Relaxed point defects in CaNbO4 (P-1)

Each is one defect in a periodic cell, named by the atoms that it adds and removes. Nearby atoms may have rearranged, and its site needn't be the most stable one. Unless it was free, the lattice is the bulk crystal's, which may come from another functional.

W in place of one Nb atom (Ca12Nb11O48W, charge +1), loosely relaxed in r2SCAN:
72
Lattice="-3.4069 7.3231 5.9626 -10.5793 -0.0105 -0.0475 0.0457 -8.7915 5.9323" pbc="T T T"
Nb -6.6 -0.152 0.892
Nb -1.307 -0.161 0.894
O -0.684 -1.164 2.288
O -5.978 -1.142 2.298
O -2.21 1.044 2.287
O -7.511 1.073 2.31
O -7.682 -4.459 3.605
O -2.428 -4.467 3.616
O -9.239 -2.272 3.6
O -3.952 -2.267 3.637
O -7.16 0.929 3.687
O -1.826 0.901 3.658
O -8.614 3.01 3.686
O -3.331 3.119 3.653
Ca -6.255 -6.174 4.516
Ca -0.974 -6.163 4.538
Ca -10.938 -0.817 4.49
Ca -5.634 -0.816 4.541
Ca -10.352 4.604 4.537
Ca -5.025 4.596 4.532
Nb -8.611 -3.265 5
Nb -3.319 -3.271 5.03
Nb -2.716 2.109 5.035
W -8.009 2.082 5.059
O -9.404 0.795 5.408
O -10.038 -4.628 5.454
O -4.747 -4.632 5.483
O -4.164 0.758 5.489
O -8.836 6.105 5.528
O -3.533 6.126 5.515
O -6.596 3.177 5.616
O -7.767 -7.532 5.691
O -2.481 -7.544 5.686
O -7.151 -2.157 5.691
O -1.855 -2.165 5.71
O -11.822 3.197 5.681
O -7.395 -4.683 6.135
O -12.063 0.672 6.139
O -6.86 0.751 6.132
O -2.093 -4.684 6.168
O -6.177 6.044 6.178
O -11.469 6.064 6.173
O -10.414 -7.593 6.328
O -9.793 -2.212 6.333
O -9.102 3.088 6.335
O -5.123 -7.599 6.365
O -4.502 -2.221 6.363
O -3.916 3.152 6.39
Nb -11.21 -3.586 6.8
Nb -5.928 -3.587 6.819
Nb -10.63 1.78 6.823
Nb -5.313 1.79 6.845
Ca -8.909 -6.05 7.273
Ca -3.612 -6.049 7.313
Ca -8.284 -0.71 7.33
Ca -2.992 -0.702 7.343
Ca -12.981 4.693 7.308
Ca -7.689 4.719 7.351
O -10.532 -4.561 8.204
O -5.307 -4.588 8.218
O -12.121 -2.393 8.196
O -6.838 -2.389 8.215
O -9.987 0.771 8.192
O -4.717 0.766 8.216
O -11.462 3.015 8.194
O -6.222 2.999 8.209
O -11.742 -2.523 9.568
O -6.47 -2.539 9.589
O -13.258 -0.306 9.554
O -7.993 -0.335 9.585
Nb -12.64 -1.308 10.954
Nb -7.355 -1.326 10.984

W in place of one Nb atom (Ca12Nb11O48W, charge -1), loosely relaxed in r2SCAN:
72
Lattice="-3.4069 7.3231 5.9626 -10.5793 -0.0105 -0.0475 0.0457 -8.7915 5.9323" pbc="T T T"
Nb -1.326 -0.137 0.87
Nb -6.811 -0.082 1.065
O -8.142 0.702 2.02
O -6.028 -1.209 2.317
O -0.667 -1.108 2.281
O -2.214 1.062 2.291
O -7.67 -4.435 3.576
O -9.248 -2.284 3.591
O -2.367 -4.402 3.661
O -3.958 -2.27 3.657
O -1.844 0.901 3.665
O -8.547 3.09 3.654
O -3.351 3.095 3.664
O -6.64 1.181 3.972
Ca -6.243 -6.142 4.476
Ca -10.89 -0.761 4.461
Ca -5.599 -0.805 4.531
Ca -10.288 4.61 4.537
Ca -0.999 -6.2 4.579
Ca -5.037 4.586 4.572
W -7.84 2.045 4.914
Nb -8.599 -3.262 4.985
Nb -3.311 -3.257 5.052
Nb -2.707 2.121 5.072
O -9.304 0.822 5.301
O -7.774 -7.501 5.404
O -10.038 -4.62 5.416
O -4.75 -4.613 5.503
O -8.837 6.073 5.54
O -3.563 6.116 5.537
O -4.142 0.75 5.576
O -2.56 -7.536 5.74
O -7.144 -2.135 5.684
O -1.832 -2.147 5.688
O -11.801 3.224 5.656
O -6.576 3.234 5.698
O -11.99 0.699 6.085
O -11.478 6.041 6.067
O -10.462 -7.563 6.231
O -7.395 -4.667 6.152
O -2.106 -4.684 6.19
O -6.202 6.052 6.212
O -9.778 -2.215 6.326
O -9.096 3.12 6.326
O -4.491 -2.203 6.393
O -3.883 3.186 6.373
O -5.225 -7.614 6.485
O -6.919 0.825 6.502
Nb -11.201 -3.588 6.781
Nb -5.933 -3.556 6.844
Nb -10.529 1.858 6.756
Nb -5.324 1.814 6.906
Ca -8.919 -6.104 7.251
Ca -3.653 -6.073 7.337
Ca -2.96 -0.65 7.293
Ca -12.974 4.748 7.276
Ca -7.745 4.716 7.341
Ca -8.3 -0.723 7.392
O -12.129 -2.41 8.148
O -9.93 0.828 8.141
O -10.516 -4.564 8.174
O -5.31 -4.563 8.234
O -11.454 3.034 8.16
O -6.096 3.143 8.247
O -6.819 -2.368 8.255
O -4.648 0.854 8.286
O -11.785 -2.588 9.526
O -13.352 -0.412 9.483
O -6.456 -2.508 9.638
O -8.087 -0.382 9.65
Nb -12.635 -1.32 10.903
Nb -7.47 -1.37 11.074

W in place of one Nb atom (Ca12Nb11O48W, charge -3), loosely relaxed in r2SCAN:
72
Lattice="-3.4069 7.3231 5.9626 -10.5793 -0.0105 -0.0475 0.0457 -8.7915 5.9323" pbc="T T T"
Nb -6.473 -0.096 0.791
Nb -1.323 -0.132 0.952
O -5.88 -1.067 2.232
O -7.512 1.035 2.222
O -0.569 -1.016 2.36
O -2.212 1.075 2.362
O -7.649 -4.475 3.546
O -9.415 -2.482 3.542
O -7.213 0.831 3.612
O -8.747 2.844 3.585
O -3.948 -2.241 3.673
O -1.882 0.884 3.748
O -3.425 3.06 3.73
O -1.834 -4.151 3.926
Ca -6.113 -6.126 4.478
Ca -5.585 -0.826 4.542
Ca -4.99 4.642 4.516
Ca -0.964 -6.143 4.616
Ca -11.021 -0.918 4.565
Ca -10.321 4.583 4.566
Nb -3.187 -3.413 4.911
Nb -8.61 -3.307 4.967
W -8.012 2.037 4.979
Nb -2.846 2.051 5.136
O -6.607 3.166 5.293
O -4.585 -4.674 5.406
O -7.224 -2.091 5.41
O -9.475 0.735 5.396
O -8.725 6.113 5.388
O -7.712 -7.515 5.635
O -10.001 -4.681 5.579
O -4.234 0.751 5.551
O -3.493 6.116 5.617
O -11.883 3.177 5.69
O -2.47 -7.527 5.763
O -1.956 -2.163 5.883
O -7.311 -4.708 5.971
O -6.905 0.724 6.061
O -9.85 -2.184 6.223
O -12.15 0.647 6.211
O -9.139 3.087 6.217
O -11.398 6.069 6.152
O -5.093 -7.572 6.302
O -10.371 -7.567 6.363
O -6.154 5.999 6.424
O -2.056 -4.748 6.491
O -4.71 -2.184 6.49
O -4.014 3.156 6.524
Nb -10.655 1.746 6.763
Nb -11.22 -3.57 6.854
Nb -6.093 -3.47 6.978
Nb -5.516 1.884 7.044
Ca -8.837 -5.974 7.216
Ca -3.69 -6.052 7.33
Ca -8.313 -0.767 7.269
Ca -12.988 4.705 7.277
Ca -3.156 -0.763 7.399
Ca -7.745 4.7 7.392
O -7.492 -2.784 7.948
O -6.867 2.699 7.932
O -11.396 3.046 8.128
O -5.339 -4.639 8.216
O -9.99 0.771 8.154
O -10.4 -4.417 8.271
O -12.113 -2.35 8.254
O -4.802 0.747 8.295
O -7.927 -0.306 9.515
O -11.749 -2.526 9.631
O -13.275 -0.321 9.6
O -5.776 -2.151 9.788
Nb -7.128 -1.418 10.759
Nb -12.625 -1.299 11.01

W in place of one Nb atom (Ca12Nb11O48W, charge -2, atomic moments summing to 0.9 μB), loosely relaxed in r2SCAN:
72
Lattice="-3.4069 7.3231 5.9626 -10.5793 -0.0105 -0.0475 0.0457 -8.7915 5.9323" pbc="T T T"
Nb -1.327 -0.124 0.861
Nb -6.821 -0.083 1.059
O -8.169 0.66 2.03
O -6.006 -1.178 2.313
O -0.664 -1.082 2.275
O -2.237 1.048 2.276
O -9.224 -2.203 3.567
O -3.403 3.053 3.626
O -2.364 -4.408 3.669
O -7.12 -4.143 3.701
O -3.956 -2.286 3.666
O -1.906 0.844 3.655
O -8.614 3.062 3.716
O -6.677 1.182 4.001
Ca -6.223 -6.138 4.495
Ca -5.606 -0.819 4.545
Ca -10.858 -0.733 4.481
Ca -10.281 4.611 4.505
Ca -0.968 -6.182 4.561
Ca -5.068 4.561 4.601
Nb -8.476 -3.318 4.802
W -7.898 2.002 4.974
Nb -2.713 2.124 5.04
Nb -3.299 -3.258 5.071
O -9.96 -4.597 5.296
O -9.301 0.797 5.342
O -7.786 -7.5 5.413
O -11.805 3.226 5.472
O -8.831 6.058 5.545
O -3.562 6.113 5.523
O -4.721 -4.627 5.555
O -4.157 0.74 5.59
O -2.555 -7.527 5.73
O -7.144 -2.148 5.697
O -1.814 -2.13 5.67
O -6.635 3.23 5.755
O -11.999 0.715 6.083
O -11.472 6.027 6.054
O -10.459 -7.562 6.214
O -2.04 -4.67 6.154
O -6.207 6.054 6.226
O -7.393 -4.689 6.308
O -9.742 -2.211 6.27
O -3.911 3.196 6.329
O -4.483 -2.191 6.381
O -9.195 3.094 6.445
O -5.233 -7.607 6.487
O -6.915 0.8 6.531
Nb -11.111 -3.539 6.712
Nb -5.941 -3.555 6.869
Nb -5.327 1.812 6.9
Nb -10.674 1.919 6.949
Ca -8.916 -6.123 7.277
Ca -3.639 -6.041 7.308
Ca -2.958 -0.633 7.278
Ca -13.008 4.749 7.267
Ca -8.33 -0.74 7.373
Ca -7.768 4.69 7.364
O -10.439 -4.516 8.115
O -12.106 -2.406 8.107
O -11.965 2.796 8.069
O -9.973 0.74 8.167
O -5.263 -4.509 8.271
O -6.796 -2.332 8.272
O -4.648 0.859 8.288
O -6.074 3.155 8.25
O -11.772 -2.584 9.493
O -13.349 -0.426 9.473
O -6.445 -2.495 9.657
O -8.089 -0.393 9.656
Nb -12.632 -1.34 10.884
Nb -7.477 -1.372 11.082

W in place of one Nb atom (Ca12Nb11O48W, atomic moments summing to 0.9 μB), loosely relaxed in r2SCAN:
72
Lattice="-3.4069 7.3231 5.9626 -10.5793 -0.0105 -0.0475 0.0457 -8.7915 5.9323" pbc="T T T"
Nb -6.642 -0.134 0.948
Nb -1.314 -0.146 0.885
O -7.833 0.943 2.052
O -5.976 -1.175 2.293
O -0.669 -1.127 2.288
O -2.217 1.049 2.29
O -7.677 -4.434 3.594
O -2.352 -4.393 3.64
O -9.238 -2.26 3.592
O -3.967 -2.279 3.641
O -1.852 0.894 3.667
O -8.617 3.072 3.691
O -3.33 3.113 3.654
O -6.96 0.969 3.926
Ca -6.247 -6.151 4.49
Ca -10.928 -0.783 4.484
Ca -5.606 -0.822 4.545
Ca -10.33 4.608 4.54
Ca -0.973 -6.17 4.563
Ca -5.021 4.583 4.553
Nb -3.313 -3.262 5.037
Nb -8.606 -3.246 4.99
W -7.943 2.046 4.968
Nb -2.72 2.122 5.061
O -10.037 -4.61 5.438
O -9.392 0.818 5.355
O -7.758 -7.521 5.523
O -4.743 -4.62 5.489
O -4.182 0.766 5.534
O -8.831 6.1 5.501
O -3.541 6.12 5.534
O -6.58 3.182 5.621
O -2.505 -7.537 5.709
O -7.149 -2.136 5.693
O -1.854 -2.143 5.708
O -11.814 3.216 5.672
O -7.393 -4.663 6.137
O -12.045 0.701 6.115
O -11.463 6.064 6.133
O -2.099 -4.679 6.173
O -6.182 6.047 6.19
O -10.424 -7.576 6.289
O -9.796 -2.204 6.326
O -5.142 -7.613 6.422
O -4.498 -2.208 6.377
O -6.93 0.821 6.447
O -9.09 3.087 6.372
O -3.903 3.178 6.369
Nb -11.216 -3.571 6.786
Nb -5.927 -3.569 6.83
Nb -10.583 1.826 6.801
Nb -5.328 1.799 6.894
Ca -3.619 -6.056 7.326
Ca -8.943 -6.014 7.255
Ca -2.981 -0.664 7.32
Ca -12.985 4.718 7.291
Ca -7.697 4.696 7.332
Ca -8.313 -0.714 7.376
O -5.302 -4.571 8.221
O -10.543 -4.54 8.191
O -12.144 -2.401 8.177
O -6.829 -2.377 8.23
O -9.988 0.785 8.174
O -11.466 3.036 8.183
O -6.112 3.118 8.232
O -4.663 0.82 8.268
O -11.778 -2.56 9.548
O -13.305 -0.355 9.521
O -6.446 -2.521 9.607
O -8.019 -0.337 9.62
Nb -12.639 -1.312 10.925
Nb -7.388 -1.344 11.013
